Relaxed crystal structures

Y2NiSnSe6 (P-31m), relaxed in r2SCAN+rVV10:
{"group": "P-31m", "cell": {"a": 6.891, "c": 7.049}, "sites": [["Y", "2c", "1/3", "2/3", 0], ["Ni", "1a", 0, 0, 0], ["Sn", "1b", 0, 0, 0.5], ["Se", "6k", 0.2935, 0, 0.204]]}

Y2NiSnSe6 (C2/m), relaxed in r2SCAN+rVV10:
{"group": "C2/m", "cell": {"a": 6.894, "b": 11.895, "c": 6.573, "beta": 111.63}, "sites": [["Y", "4h", 0, 0.3355, 0.5], ["Sn", "2c", 0, 0, 0.5], ["Ni", "2b", 0, 0.5, 0], ["Se", "4i", 0.2459, 0, 0.2323], ["Se", "8j", 0.248, 0.347, 0.2351]]}

Y2NiSnSe6 (P21/c), relaxed in r2SCAN+rVV10:
{"group": "P2_1/c", "cell": {"a": 7.903, "b": 13.747, "c": 8.004, "beta": 89.78}, "sites": [["Y", "4e", 0.1188, 0.8264, 0.3943], ["Y", "4e", 0.6309, 0.8323, 0.3991], ["Ni", "4e", 0.1216, 0.0506, 0.1648], ["Sn", "4e", 0.6263, 0.06, 0.1558], ["Se", "4e", 0.1244, 0.2072, 0.316], ["Se", "4e", 0.6248, 0.2209, 0.3278], ["Se", "4e", 0.1183, 0.4936, 0.1468], ["Se", "4e", 0.6329, 0.4906, 0.1517], ["Se", "4e", 0.107, 0.8848, 0.0221], ["Se", "4e", 0.645, 0.8781, 0.0194]]}

Y2NiSnSe6 (Pmc21), relaxed in r2SCAN+rVV10:
{"group": "Pmc2_1", "cell": {"a": 4.176, "b": 7.791, "c": 15.717}, "sites": [["Y", "2a", 0, 0.0088, 0.02], ["Y", "2b", 0.5, 0.4895, 0.9689], ["Ni", "2a", 0, 0.3485, 0.2456], ["Sn", "2b", 0.5, 0.8279, 0.2431], ["Se", "2a", 0, 0.031, 0.2131], ["Se", "2b", 0.5, 0.5003, 0.2775], ["Se", "2a", 0, 0.2926, 0.401], ["Se", "2a", 0, 0.3601, 0.0829], ["Se", "2b", 0.5, 0.8624, 0.4127], ["Se", "2b", 0.5, 0.7883, 0.0766]]}

Y2NiSnSe6 (P1), relaxed in r2SCAN+rVV10:
{"group": "P1", "cell": {"a": 7.021, "b": 7.026, "c": 48.138, "alpha": 89.24, "beta": 90.22, "gamma": 120.01}, "sites": [["Se", "1a", 0.3333, 0.6667, 0], ["Se", "1a", 0.8413, 0.674, 0.001], ["Se", "1a", 0.3337, 0.1741, 0.0006], ["Se", "1a", 0.8285, 0.1679, 0.0013], ["Ni", "1a", 0.6659, 0.3364, 0.0265], ["Ni", "1a", 0.1655, 0.335, 0.0264], ["Ni", "1a", 0.6648, 0.8316, 0.0263], ["Ni", "1a", 0.1719, 0.8365, 0.0263], ["Se", "1a", -0.0002, -0.002, 0.0551], ["Se", "1a", 0.5006, -0.0019, 0.055], ["Se", "1a", 0.0008, 0.5003, 0.055], ["Se", "1a", 0.4982, 0.4987, 0.0552], ["Ni", "1a", 0.6658, 0.3293, 0.0856], ["Ni", "1a", 0.1679, 0.3305, 0.0852], ["Ni", "1a", 0.6646, 0.8302, 0.0853], ["Ni", "1a", 0.1652, 0.8271, 0.0852], ["Se", "1a", 0.3316, 0.6599, 0.1114], ["Se", "1a", 0.8285, 0.6604, 0.1116], ["Se", "1a", 0.3307, 0.1556, 0.1115], ["Se", "1a", 0.8365, 0.1636, 0.1115], ["Y", "1a", -0.0037, -0.0122, 0.1529], ["Se", "1a", 0.6684, -0.0175, 0.1873], ["Se", "1a", -0.001, 0.6565, 0.1874], ["Se", "1a", 0.3254, 0.3129, 0.1874], ["Y", "1a", 0.3297, -0.0191, 0.2215], ["Y", "1a", -0.002, 0.3169, 0.2214], ["Y", "1a", 0.6621, 0.6439, 0.2214], ["Se", "1a", -0.0098, -0.0228, 0.2552], ["Se", "1a", 0.3342, 0.6489, 0.255], ["Se", "1a", 0.6625, 0.3053, 0.2551], ["Y", "1a", 0.6624, -0.0269, 0.2903], ["Se", "1a", 0.3348, -0.0305, 0.3247], ["Se", "1a", -0.0089, 0.2978, 0.3248], ["Se", "1a", 0.6628, 0.6414, 0.3248], ["Y", "1a", -0.0049, -0.0339, 0.3587], ["Y", "1a", 0.3271, 0.6298, 0.3587], ["Y", "1a", 0.6635, 0.3025, 0.3587], ["Se", "1a", 0.6555, -0.0373, 0.3925], ["Se", "1a", -0.0007, 0.6345, 0.3924], ["Se", "1a", 0.3277, 0.2909, 0.3924], ["Y", "1a", 0.3279, -0.041, 0.4276], ["Se", "1a", 0.0003, -0.0446, 0.462], ["Se", "1a", 0.3281, 0.6273, 0.4621], ["Se", "1a", 0.6564, 0.2837, 0.4621], ["Y", "1a", 0.6606, -0.048, 0.4961], ["Y", "1a", -0.0075, 0.6155, 0.4961], ["Y", "1a", 0.3289, 0.2885, 0.496], ["Se", "1a", 0.3211, -0.0513, 0.5298], ["Se", "1a", -0.007, 0.2767, 0.5297], ["Se", "1a", 0.6647, 0.6204, 0.5297], ["Y", "1a", -0.0058, -0.0551, 0.5649], ["Se", "1a", 0.6652, -0.0586, 0.5994], ["Se", "1a", -0.0071, 0.6136, 0.5994], ["Se", "1a", 0.3205, 0.2692, 0.5994], ["Y", "1a", 0.328, -0.062, 0.6333], ["Y", "1a", -0.0075, 0.2741, 0.6334], ["Y", "1a", 0.6564, 0.6016, 0.6334], ["Se", "1a", -0.013, -0.0657, 0.6673], ["Se", "1a", 0.3276, 0.6045, 0.6671], ["Se", "1a", 0.6575, 0.2647, 0.667], ["Sn", "1a", 0.6647, -0.0698, 0.7008], ["Se", "1a", 0.3142, -0.081, 0.7405], ["Se", "1a", -0.0002, 0.2551, 0.7401], ["Se", "1a", 0.6628, 0.5926, 0.74], ["Sn", "1a", -0.0106, -0.0809, 0.7723], ["Sn", "1a", 0.3293, 0.5929, 0.7721], ["Sn", "1a", 0.6537, 0.2442, 0.7722], ["Se", "1a", 0.6569, -0.0889, 0.806], ["Se", "1a", -0.0056, 0.5887, 0.8053], ["Se", "1a", 0.3157, 0.2428, 0.8054], ["Sn", "1a", 0.3179, -0.0892, 0.8385], ["Se", "1a", -0.0103, -0.0914, 0.8712], ["Se", "1a", 0.3123, 0.5749, 0.871], ["Se", "1a", 0.6463, 0.2433, 0.8713], ["Sn", "1a", 0.6441, -0.0969, 0.9052], ["Sn", "1a", -0.0146, 0.5733, 0.9053], ["Sn", "1a", 0.3165, 0.2338, 0.9049], ["Se", "1a", 0.3124, -0.0961, 0.9359], ["Se", "1a", -0.0095, 0.2371, 0.9358], ["Se", "1a", 0.6418, 0.5604, 0.936]]}

Ni2Se3 (P63/mmc), relaxed in r2SCAN+rVV10:
{"group": "P6_3/mmc", "cell": {"a": 3.578, "c": 15.192}, "sites": [["Ni", "4e", 0, 0, 0.1596], ["Se", "2c", "1/3", "2/3", 0.25], ["Se", "4f", "1/3", "2/3", 0.5823]]}

Y2NiSnSe6 (C2), relaxed in r2SCAN+rVV10:
{"group": "C2", "cell": {"a": 7.003, "b": 12.136, "c": 48.456, "beta": 90.1}, "sites": [["Se", "2a", 0, 0, 0], ["Se", "2a", 0, 0.5021, 0], ["Se", "4c", 0.2524, 0.2484, -0.0002], ["Ni", "4c", -0.001, 0.3325, 0.0295], ["Ni", "4c", 0.0012, 0.8307, 0.0302], ["Ni", "4c", 0.2555, 0.0818, 0.0309], ["Ni", "4c", 0.251, 0.5849, 0.0298], ["Se", "4c", 0.0054, 0.1664, 0.0564], ["Se", "4c", 0.0048, 0.6661, 0.0571], ["Se", "4c", 0.2492, 0.4192, 0.0558], ["Se", "4c", 0.2493, 0.9119, 0.057], ["Y", "4c", 0.0013, 0.0002, 0.0976], ["Se", "4c", 0.3278, 0.0016, 0.1318], ["Se", "4c", 0.3355, 0.336, 0.1317], ["Se", "4c", 0.3341, 0.6646, 0.1318], ["Y", "4c", 0.6666, 0.0005, 0.1657], ["Y", "4c", 0.6666, 0.3324, 0.1657], ["Y", "4c", 0.6658, 0.6689, 0.1658], ["Se", "4c", 0.0051, 0.0005, 0.1993], ["Se", "4c", -0.0022, 0.3365, 0.1992], ["Se", "4c", -0.0022, 0.665, 0.1992], ["Y", "4c", 0.332, 0.0009, 0.2343], ["Se", "4c", 0.6609, 0.0008, 0.2685], ["Se", "4c", 0.6687, 0.3366, 0.2685], ["Se", "4c", 0.6687, 0.6651, 0.2685], ["Y", "4c", -0.0018, 0.0008, 0.3023], ["Y", "4c", 0.0004, 0.333, 0.3024], ["Y", "4c", 0.0004, 0.6687, 0.3024], ["Se", "4c", 0.3378, 0.0009, 0.3361], ["Se", "4c", 0.3323, 0.336, 0.3359], ["Se", "4c", 0.3323, 0.6657, 0.3359], ["Sn", "4c", 0.6633, 0.0008, 0.3696], ["Se", "4c", 0.004, 0.0008, 0.4073], ["Se", "4c", -0.0022, 0.3334, 0.4074], ["Se", "4c", -0.0022, 0.6683, 0.4074], ["Sn", "4c", 0.3362, 0.0008, 0.4397], ["Sn", "4c", 0.3317, 0.3363, 0.4399], ["Sn", "4c", 0.3317, 0.6654, 0.4399], ["Se", "4c", 0.6647, 0.0008, 0.471], ["Se", "4c", 0.668, 0.3348, 0.4703], ["Se", "4c", 0.668, 0.6669, 0.4703]]}

Y2NiSnSe6 (P21/c), relaxed in r2SCAN+rVV10:
{"group": "P2_1/n", "cell": {"a": 6.655, "b": 7.25, "c": 9.546, "beta": 88.14}, "sites": [["Y", "4e", 0.9549, 0.1118, 0.2434], ["Ni", "2c", 0, 0.5, 0], ["Sn", "2b", 0.5, 0, 0], ["Se", "4e", 0.1456, 0.461, 0.2393], ["Se", "4e", 0.6827, 0.328, 0.0634], ["Se", "4e", 0.6651, 0.3125, 0.4378]]}

Y2NiSnSe6 (P21/m), relaxed in r2SCAN+rVV10:
{"group": "P2_1/m", "cell": {"a": 7.222, "b": 9.731, "c": 6.601, "beta": 89.73}, "sites": [["Y", "2e", 0.1265, 0.25, 0.9528], ["Y", "2e", 0.5968, 0.25, 0.5423], ["Ni", "2b", 0.5, 0, 0], ["Sn", "2c", 0, 0, 0.5], ["Se", "2e", 0.4709, 0.25, 0.1329], ["Se", "2e", 0.9483, 0.25, 0.3406], ["Se", "4f", 0.326, 0.0602, 0.6845], ["Se", "4f", 0.8132, 0.0686, 0.8303]]}

Y2NiSnSe6 (P21/c), relaxed in r2SCAN+rVV10:
{"group": "P2_1/c", "cell": {"a": 6.549, "b": 9.26, "c": 7.771, "beta": 107.29}, "sites": [["Y", "4e", 0.4987, 0.2462, 0.3748], ["Ni", "2a", 0, 0, 0], ["Sn", "2c", 0, 0, 0.5], ["Se", "4e", 0.1643, 0.2398, 0.0405], ["Se", "4e", 0.7103, 0.0489, 0.1703], ["Se", "4e", 0.7135, 0.0514, 0.6861]]}

YScSe3 (Cmcm), no spin, relaxed in r2SCAN+rVV10:
{"group": "Cmcm", "cell": {"a": 3.861, "b": 12.607, "c": 9.611}, "sites": [["Y", "4c", 0, 0.2518, 0.25], ["Sc", "4a", 0, 0, 0], ["Se", "4c", 0, 0.9148, 0.25], ["Se", "8f", 0, 0.3572, 0.5625]]}

YScSe3 (Pnma), no spin, relaxed in r2SCAN+rVV10:
{"group": "Pnma", "cell": {"a": 7.31, "b": 9.901, "c": 6.621}, "sites": [["Y", "4c", 0.1082, 0.25, 0.4556], ["Sc", "4a", 0, 0, 0], ["Se", "4c", 0.4548, 0.25, 0.648], ["Se", "8d", 0.1814, 0.5706, 0.6707]]}

Y2NiSnSe6 (C2/m), relaxed in r2SCAN+rVV10:
{"group": "C2/m", "cell": {"a": 12.504, "b": 3.908, "c": 9.221, "beta": 87.95}, "sites": [["Y", "4i", 0.7511, 0, 0.2331], ["Ni", "2a", 0, 0, 0], ["Sn", "2c", 0, 0, 0.5], ["Se", "4i", 0.0825, 0, 0.2378], ["Se", "4i", 0.3632, 0, 0.0491], ["Se", "4i", 0.3493, 0, 0.4495]]}

Y2NiSnSe6 (Pbcn), relaxed in r2SCAN+rVV10:
{"group": "Pbcn", "cell": {"a": 9.259, "b": 7.77, "c": 12.509}, "sites": [["Y", "8d", 0.2459, 0.3751, 0.4994], ["Ni", "4c", 0, 0.1239, 0.25], ["Sn", "4c", 0, 0.6247, 0.25], ["Se", "8d", 0.2398, 0.1247, 0.3323], ["Se", "8d", 0.0518, 0.3671, 0.1067], ["Se", "8d", 0.0486, 0.8825, 0.1053]]}

Y2NiSnSe6 (P21/m), relaxed in r2SCAN+rVV10:
{"group": "P2_1/m", "cell": {"a": 6.478, "b": 9.389, "c": 7.767, "beta": 106.98}, "sites": [["Y", "2e", 0.4907, 0.25, 0.3614], ["Y", "2e", 0.5099, 0.25, 0.8852], ["Ni", "2a", 0, 0, 0], ["Sn", "2c", 0, 0, 0.5], ["Se", "2e", 0.152, 0.25, 0.0358], ["Se", "2e", 0.1827, 0.25, 0.55], ["Se", "4f", 0.71, 0.0487, 0.1724], ["Se", "4f", 0.7142, 0.0489, 0.6836]]}

Y2NiSnSe6 (P21/c), relaxed in r2SCAN:
{"group": "P2_1/c", "cell": {"a": 6.59, "b": 9.287, "c": 7.805, "beta": 107.27}, "sites": [["Y", "4e", 0.4972, 0.2463, 0.3744], ["Ni", "2a", 0, 0, 0], ["Sn", "2c", 0, 0, 0.5], ["Se", "4e", 0.165, 0.2399, 0.0406], ["Se", "4e", 0.7104, 0.0491, 0.1708], ["Se", "4e", 0.714, 0.0515, 0.6858]]}

Y2NiSnSe6 (Pnma), relaxed in r2SCAN+rVV10:
{"group": "Pnma", "cell": {"a": 11.497, "b": 3.981, "c": 20.265}, "sites": [["Y", "4c", 0.0762, 0.25, 0.1029], ["Y", "4c", 0.2264, 0.25, 0.3035], ["Ni", "4c", 0.2162, 0.25, 0.9635], ["Sn", "4c", 0.1016, 0.25, 0.6418], ["Se", "4c", 0.1086, 0.25, 0.8626], ["Se", "4c", 0.3164, 0.25, 0.6963], ["Se", "4c", 0.3263, 0.25, 0.0612], ["Se", "4c", 0.3747, 0.25, 0.8877], ["Se", "4c", 0.3862, 0.25, 0.4974], ["Se", "4c", 0.4554, 0.25, 0.2268]]}

Y2NiSnSe6 (Pnma), relaxed in r2SCAN:
{"group": "Pnma", "cell": {"a": 11.556, "b": 3.987, "c": 20.474}, "sites": [["Y", "4c", 0.0755, 0.25, 0.1026], ["Y", "4c", 0.2267, 0.25, 0.3026], ["Ni", "4c", 0.2173, 0.25, 0.9633], ["Sn", "4c", 0.1012, 0.25, 0.642], ["Se", "4c", 0.1089, 0.25, 0.8624], ["Se", "4c", 0.316, 0.25, 0.6958], ["Se", "4c", 0.3251, 0.25, 0.0623], ["Se", "4c", 0.3745, 0.25, 0.8867], ["Se", "4c", 0.3868, 0.25, 0.4978], ["Se", "4c", 0.4543, 0.25, 0.2264]]}
